Relaxed structures: amorphous Al40.5Y36Si18.5Ti5 oxide

A learned potential made each cell by melting and quenching, and set its density. DFT then relaxed only the atoms.

A cell of the glass (Al13O50Si6TiY11), relaxed in r2SCAN:
81
Lattice="10.1379 0 0 0 10.1379 0 0 0 10.1379" pbc="T T T"
O 4.114 5.442 0.152
O 0.294 3.025 0.298
Y 7.506 3.177 0.287
O 0.243 6.076 0.35
O 3.29 2.077 0.482
Al 0.882 7.673 0.545
O 1.006 0.539 0.557
O 2.65 7.699 0.575
Al 3.926 3.747 0.805
Y 8.119 6.679 1.055
Al 1.701 2.121 1.278
Al 0.304 4.571 1.275
O 6.882 9.283 1.358
O 8.608 4.592 1.525
Al 3.789 6.624 1.48
O 2.185 3.988 1.584
O 9.758 8.284 1.583
O 5.54 6.971 1.993
Y 9.489 0.183 2.169
O 7.942 1.821 2.233
O 4.999 3.995 2.303
Al 5.84 8.642 2.633
O 1.132 1.439 2.864
O 3.022 6.106 3.003
O 0.402 4.669 3.081
O 4.275 8.935 3.319
O 8.057 6.464 3.406
Al 2.143 4.542 3.452
O 5.664 1.799 3.572
Si 4.629 3.085 3.596
Si 7.347 2.242 3.684
O 3.07 2.925 3.742
O 7.49 3.859 3.841
Al 8.954 4.932 3.785
Y 5.984 5.697 3.852
O 6.775 9.007 4.089
O 10.089 9.89 4.239
Si 1.234 0.812 4.437
Y 2.77 7.769 4.674
O 5.119 3.863 4.93
O 0.607 7.162 4.901
O 2.564 10.089 4.853
Y 4.986 0.058 5.009
O 7.865 1.509 4.989
Y 8.658 8.158 4.97
O 1.964 4.751 5.285
O 4.578 6.536 5.281
O 1.002 1.987 5.516
O 9.241 5.058 5.545
O 6.948 6.871 6.161
Al 1.91 3.267 6.303
Ti 0.806 6.014 6.288
Al 5.041 3.191 6.549
Si 5.391 7.158 6.538
O 4.75 8.679 6.583
O 5.715 1.541 6.818
O 2.201 7.087 6.937
O 8.646 9.331 6.894
Y 8.017 1.244 7.137
O 3.431 2.8 7.103
Y 8.018 5.154 7.346
O 5.942 4.353 7.431
O 9.55 6.738 7.538
O 0.923 4.016 7.586
O 5.012 6.627 8.048
Al 9.127 8.287 8.181
O 0.183 1.201 8.295
O 8.511 3.159 8.364
Y 3.383 8.064 8.54
O 2.615 0.051 8.568
Al 0.103 2.954 8.671
Y 4.45 1.347 8.847
Al 5.446 5.101 9.023
Si 1.105 0.161 9.126
O 0.514 8.724 9.103
O 7.795 8.328 9.349
O 7.171 0.858 9.393
O 5.176 9.357 9.42
O 7.112 5.396 9.59
O 5.327 3.322 9.768
Si 6.732 9.491 9.877

A cell of the glass (Al13O50Si5Ti2Y11), relaxed in r2SCAN:
81
Lattice="10.1134 0 0 0 10.1134 0 0 0 10.1134" pbc="T T T"
Si 4.277 1.024 0.009
O 8.303 0.06 0.055
Si 4.383 5.371 0.228
Y 7.803 5.375 0.182
O 7.11 7.515 0.424
Al 9.65 9.07 0.397
O 3.202 4.321 0.64
O 1.167 9.691 0.624
O 8.115 3.177 0.848
O 3.794 6.739 0.914
O 0.947 2.468 1.025
O 5.763 4.803 0.976
O 3.418 1.177 1.397
Al 1.642 0.956 1.55
Y 7.346 1.296 1.92
O 9.219 8.215 1.954
Al 7.433 7.909 2.082
Y 9.77 3.525 2.423
O 0.55 5.573 2.397
O 5.538 2.327 2.603
Al 6.061 3.984 2.557
O 6.712 9.393 2.644
Y 2.84 5.416 2.836
Al 0.239 7.232 2.875
O 1.935 7.782 2.894
O 6.955 6.516 3.006
O 9.174 1.496 3.163
O 1.617 0.609 3.279
O 7.64 3.867 3.388
Y 3.742 1.661 3.624
O 4.953 4.813 3.619
O 4.099 9.502 3.666
O 2.348 3.386 3.79
Si 3.022 8.322 3.976
Al 5.81 9.398 4.141
O 3.98 7.021 4.18
Al 0.188 0.832 4.305
Ti 5.838 6.248 4.471
O 9.623 7.205 4.463
O 6.014 0.826 4.918
O 9.819 4.204 5.031
Al 8.054 3.938 5.097
O 6.385 8.08 5.096
O 1.817 5.471 5.297
O 2.21 8.671 5.339
Al 1.538 3.581 5.376
Al 0.124 5.894 5.423
O 0.892 1.909 5.558
O 7.395 5.496 5.682
O 9.489 10.043 5.67
O 7.749 2.543 6.102
Y 8.381 8.147 6.099
O 5.066 5.681 6.183
Si 6.504 1.507 6.303
O 3.455 0.649 6.361
Si 2.617 9.418 6.748
Al 0.236 0.98 6.928
O 5.34 2.459 6.911
Y 3.151 6.053 6.948
O 2.547 3.494 6.951
O 9.813 6.532 6.985
Al 3.683 2.147 7.291
O 7.034 0.438 7.449
Ti 6.388 5.695 7.452
O 3.314 8.214 7.595
O 1.325 9.876 7.587
O 7.042 7.358 7.81
O 9.961 2.085 8.213
O 7.254 4.428 8.429
Al 0.233 6.294 8.633
O 1.954 5.988 8.74
O 4.785 5.63 8.762
Y 7.944 2.282 8.867
O 3.43 1.911 9.018
Y 6.444 9.137 9.217
Y 1.549 3.553 9.354
O 9.797 4.884 9.503
O 0.037 7.776 9.474
O 4.261 9.542 9.737
Y 2.518 8.104 9.765
O 5.895 1.284 10.097

A cell of the glass (Al11O49Si6Ti2Y11), relaxed in r2SCAN:
79
Lattice="10.0763 0 0 0 10.0763 0 0 0 10.0763" pbc="T T T"
Al 7.057 7.07 0.025
O 7.149 5.24 0.189
Si 5.288 2.123 0.408
O 5.68 0.565 0.607
O 2.191 6.504 0.733
Y 1.389 8.567 0.685
O 8.574 7.42 0.919
O 0.957 0.987 1.004
Y 8.19 3.472 1.082
O 5.736 7.843 1.062
O 8.367 1.109 1.644
Y 2.126 2.953 1.561
O 5.552 3.059 1.729
Y 3.966 6.855 2.129
O 2.979 8.897 2.237
Y 6.886 9.716 2.225
Si 8.903 6.834 2.384
Al 9.917 1.167 2.498
O 8.845 5.229 2.534
O 0.065 2.932 2.623
O 3.231 4.559 2.74
O 0.242 7.602 2.747
O 3.392 1.69 2.861
Al 4.803 2.633 3.303
O 7.755 7.584 3.339
Al 2.752 0.141 3.401
O 0.998 0.41 3.636
O 6.05 1.356 3.558
O 5.357 6.405 3.771
O 2.541 6.773 4.187
O 8.462 0.622 4.278
Si 6.496 7.342 4.365
Al 0.895 7.392 4.39
Y 9.622 4.085 4.516
Ti 3.144 5.047 4.504
O 6.029 8.89 4.555
Si 7.195 1.568 4.693
O 4.573 3.546 4.806
O 7.646 3.101 4.91
O 9.734 6.312 5.036
O 3.544 10.053 5.016
O 1.709 4.344 5.266
Y 0.088 0.402 5.745
O 1.135 8.511 5.73
O 7.03 6.696 5.829
Ti 5.012 9.88 5.976
O 6.412 1.191 6.094
O 9.937 2.49 6.178
O 4.101 5.698 6.275
Al 4.578 3.948 6.513
Al 8.767 6.383 6.5
O 4.869 8.178 6.881
Al 5.61 6.453 6.953
O 9.005 4.751 7.069
Y 2.638 7.621 7.053
O 8.635 0.29 7.393
Y 7.896 2.783 7.389
O 3.339 3.145 7.391
O 6.018 4.465 7.393
Y 1.067 3.745 7.562
O 9.079 7.69 7.576
O 4.388 0.506 7.691
O 2.018 5.863 8.153
O 1.493 1.455 8.275
Al 3.239 1.679 8.326
Si 8.666 9.05 8.349
O 5.88 6.644 8.681
O 2.84 8.546 9.048
O 7.291 8.73 9.144
Al 5.78 4.79 9.216
Y 4.998 8.977 9.206
O 9.219 2.599 9.261
O 6.244 2.916 9.405
O 9.869 9.487 9.392
Al 0.194 1.165 9.456
Si 2.529 5.418 9.644
O 1.619 4.074 9.842
O 4.117 5.071 9.833
O 3.721 2.082 10.004

A cell of the glass (Al13O50Si6TiY11), relaxed in r2SCAN:
81
Lattice="10.1379 0 0 0 10.1379 0 0 0 10.1379" pbc="T T T"
Ti 7.997 1.52 0.093
O 6.818 10.106 0.163
Y 0.119 4.556 0.254
Si 4.168 6.358 0.335
O 9.725 2.268 0.379
O 4.65 7.953 0.46
O 2.08 3.448 0.619
Al 6.655 4.433 0.708
Y 6.811 7.802 0.998
O 8.188 5.163 1.073
Al 0.371 7.975 1.377
O 3.639 5.706 1.717
O 3.825 0.584 1.809
O 0.531 6.243 1.815
O 8.277 1.193 1.934
Y 3.712 2.786 2.031
O 1.877 8.598 1.998
O 5.788 3.817 2.075
O 8.904 8.252 2.114
Al 10.019 1.843 2.165
O 6.659 9.226 2.809
O 1.609 2.269 2.891
O 9.735 3.613 2.867
O 6.597 6.489 2.851
Al 3.134 9.541 2.899
Al 8.461 9.833 2.889
Y 8.742 5.788 3.087
O 10.125 0.305 3.24
Y 2.365 6.607 3.201
O 4.038 8.096 3.413
Al 5.749 4.521 3.699
Si 0.915 3.397 3.85
Al 5.485 7.31 3.927
O 1.862 4.67 4.137
O 4.511 3.269 4.151
Si 6.427 9.729 4.334
O 5.141 0.521 4.517
O 7.354 4.427 4.513
O 2.554 9.973 4.518
O 7.893 0.206 4.609
O 4.895 5.817 4.668
O 0.743 7.914 4.658
Al 0.838 9.729 4.67
O 6.059 8.414 5.211
Al 4.975 2.072 5.29
O 0.503 2.87 5.304
O 9.174 5.898 5.402
Si 7.957 4.934 6.003
Y 8.714 1.814 6.117
Al 0.294 6.948 6.054
O 0.255 0.291 6.173
O 6.454 2.18 6.207
Y 4.037 9.485 6.277
Y 2.349 3.835 6.411
Al 5.131 5.889 6.461
O 3.778 1.849 6.562
O 6.828 5.801 6.744
O 1.699 6.146 6.767
O 8.522 3.774 6.927
O 4.243 7.313 6.884
O 4.357 4.483 7.142
O 9.76 7.999 7.321
Al 2.78 7.088 7.821
Y 5.442 2.823 8.001
O 2.545 8.879 7.977
O 5.435 10.01 8.017
Y 0.614 9.968 8.213
O 1.571 3.108 8.262
O 8.396 0.69 8.379
Al 7.038 9.639 8.603
Si 9.228 7.43 8.748
O 9.539 5.902 8.916
O 7.686 7.991 8.951
O 3.017 6.291 9.344
Si 2.342 2.451 9.507
O 1.927 0.871 9.642
O 3.998 2.254 9.607
O 6.934 2.962 9.817
O 0.008 8.351 9.81
Y 3.954 9.973 9.855
O 5.634 5.67 10.102

A cell of the glass (Al13O50Si5Ti2Y11), relaxed in r2SCAN:
81
Lattice="10.1134 0 0 0 10.1134 0 0 0 10.1134" pbc="T T T"
O 8.681 4.985 0.03
Al 9.505 1.735 0.103
O 1.82 8.188 0.245
Al 0.212 8.847 0.296
O 0.679 0.48 0.407
O 7.596 1.833 0.432
O 6.025 5.808 0.404
O 4.396 8.245 0.718
Y 2.829 10.089 0.699
O 4.981 3.14 0.818
Si 3.371 3.258 0.816
Si 5.568 9.279 1.037
O 7.085 8.713 1.115
O 2.991 4.822 1.228
O 9.835 2.679 1.645
O 2.901 2.049 1.78
O 9.746 8.748 1.944
Si 6.432 5.627 1.979
O 7.011 4.104 2.186
O 7.824 6.464 2.192
Y 9.246 4.664 2.25
Al 8.229 8.132 2.417
O 5.236 10.073 2.411
O 0.661 6.192 2.452
Y 5.933 2.12 2.609
Al 2.169 5.371 2.723
O 2.284 9.792 2.904
Y 1.138 1.717 3.003
O 5.334 6.037 3.016
O 1.704 3.884 3.491
Y 1.114 8.044 3.685
O 2.909 6.586 3.802
O 8.697 8.09 4.133
O 4.448 1.979 4.212
O 7.24 1.551 4.26
Y 4.067 9.927 4.364
Al 4.569 6.54 4.476
Y 3.042 3.375 5.147
O 8.182 5.594 5.137
O 5.297 8.026 5.143
O 1.35 1.815 5.211
Si 8.786 7.084 5.393
O 2.431 8.999 5.548
O 4.628 5.221 5.653
O 0.29 6.95 5.684
Ti 7.191 1.447 5.983
O 8.479 0.272 6.292
O 5.458 0.182 6.366
O 8.343 2.922 6.383
Al 8.184 4.639 6.609
O 1.889 4.452 6.697
O 7.99 7.787 6.658
Al 6.11 8.496 6.737
Y 0.086 1.686 6.96
O 3.657 2.419 7.147
Al 1.066 6.005 7.093
Si 2.076 8.925 7.121
Al 5.208 5.559 7.258
O 0.583 9.554 7.362
O 9.524 5.328 7.544
O 2.168 7.355 7.614
O 6.839 4.957 7.722
Ti 4.545 1.059 7.799
O 5.442 7.218 7.8
Al 8.866 9.247 7.787
O 3.165 9.833 8.038
O 6.263 1.905 8.098
Al 2.709 3.961 8.214
O 6.988 9.212 8.277
O 4.155 4.92 8.479
O 8.84 0.658 8.807
O 10.079 2.871 8.903
O 1.521 5.249 9.006
Al 10.01 4.59 9.096
Al 7.074 0.685 9.223
Y 7.385 7.004 9.178
O 9.267 8.119 9.191
O 2.79 2.768 9.5
Y 6.672 3.718 9.715
Y 3.254 6.695 9.699
O 5.368 0.317 9.954

A cell of the glass (Al12O50Si6TiY12), relaxed in r2SCAN:
81
Lattice="10.1745 0 0 0 10.1745 0 0 0 10.1745" pbc="T T T"
O 3.019 6.16 0.057
Al 2.881 7.976 0.086
O 10.171 4.311 0.162
Si 8.531 4.233 0.352
O 4.531 8.331 0.449
O 0.646 1.078 0.903
O 1.516 8.473 1.14
O 4.858 4.414 1.169
O 8.54 9.226 1.245
Y 7.206 0.822 1.258
Al 3.32 5.475 1.654
O 5.076 1.506 1.755
O 2.414 3.933 1.83
O 8.32 4.359 1.976
Al 5.245 7.999 2.032
O 6.808 7.038 2.091
Ti 3.986 2.934 2.164
Si 1.11 1.276 2.436
O 2.023 6.337 2.641
Al 8.125 8.11 2.556
O 6.106 9.522 2.578
O 2.767 1.332 2.674
Y 0.477 4.673 2.725
O 4.481 6.385 2.744
Y 6.344 5.028 2.824
Al 1.044 7.936 2.752
Al 4.411 0.234 2.921
O 9.625 7.163 2.972
O 3.814 8.74 3.034
O 0.293 2.514 3.14
O 0.664 10.132 3.411
O 7.628 1.32 3.45
O 4.645 3.638 3.668
Al 3.252 7.231 3.835
O 7.854 8.596 4.275
O 1.692 7.984 4.403
Al 6.868 10.151 4.394
O 5.072 0.561 4.574
Y 8.669 2.628 4.713
O 7.096 4.448 4.92
O 9.8 4.791 4.924
Si 0.823 0.112 5.061
O 2.056 4.21 5.17
O 3.778 6.723 5.437
Y 9.283 7.206 5.423
O 2.341 0.3 5.545
O 9.965 1.212 5.679
Y 4.098 4.546 5.684
Al 4.007 0.724 5.97
O 0.191 9.078 6.007
O 7.405 0.293 6.145
Si 0.837 4.709 6.069
Y 2.493 8.201 6.537
Si 7.203 4.63 6.554
O 0.985 6.282 6.625
O 4.109 2.325 6.711
O 8.234 5.841 6.943
Al 9.023 10.058 6.876
O 4.293 9.502 6.987
O 5.761 5.056 7.084
O 7.635 3.156 7.162
O 0.554 3.925 7.477
O 8.396 8.428 7.521
Y 6.235 9.225 7.9
O 3.383 4.51 8.015
Si 3.828 2.928 8.231
O 9.777 0.519 8.364
Al 8.069 6.782 8.515
Al 6.944 2.382 8.654
O 6.37 7.248 8.729
O 2.008 8.059 8.715
O 5.326 3.07 8.923
Y 1.181 5.763 8.853
O 2.707 2.131 9.032
O 6.761 0.709 9.147
Y 0.57 2.289 9.15
Y 5.219 5.459 9.231
O 9.617 6.957 9.367
O 7.596 5.196 9.62
Y 10.094 9.051 9.848
O 8.098 2.708 10.043
